Relaxed structures from a DFT study of gaseous CH2=CF; name: 1-fluorovinyl radical

They can include metastable forms and fragments. An ion may have rearranged or come apart. Learned potentials proposed many of the starting structures.

The neutral form of the molecule with SMILES F[C]=C (2 C, 1 F and 2 H atoms, doublet), relaxed in ωB97X-D3(BJ):
5
pbc="F F F"
F 1.817 0.347 -0.196
C 0.766 -0.377 0.101
C -0.508 -0.074 0.047
H -0.825 0.912 -0.284
H -1.25 -0.807 0.332

The cation of the molecule with SMILES F[C]=C (2 C, 1 F and 2 H atoms, charge +1, singlet), relaxed in ωB97X-D3(BJ):
5
pbc="F F F"
F 1.673 0.914 -0.371
C 0.63 0.344 -0.14
C -0.457 -0.25 0.101
H -0.719 -1.15 -0.465
H -1.126 0.142 0.874

The anion of the molecule with SMILES F[C]=C (2 C, 1 F and 2 H atoms, charge -1, singlet), relaxed in ωB97X-D3(BJ):
5
pbc="F F F"
F 1.65 0.438 -0.528
C 0.792 -0.576 0.061
C -0.461 -0.08 0.131
H -0.735 0.924 -0.213
H -1.246 -0.706 0.549
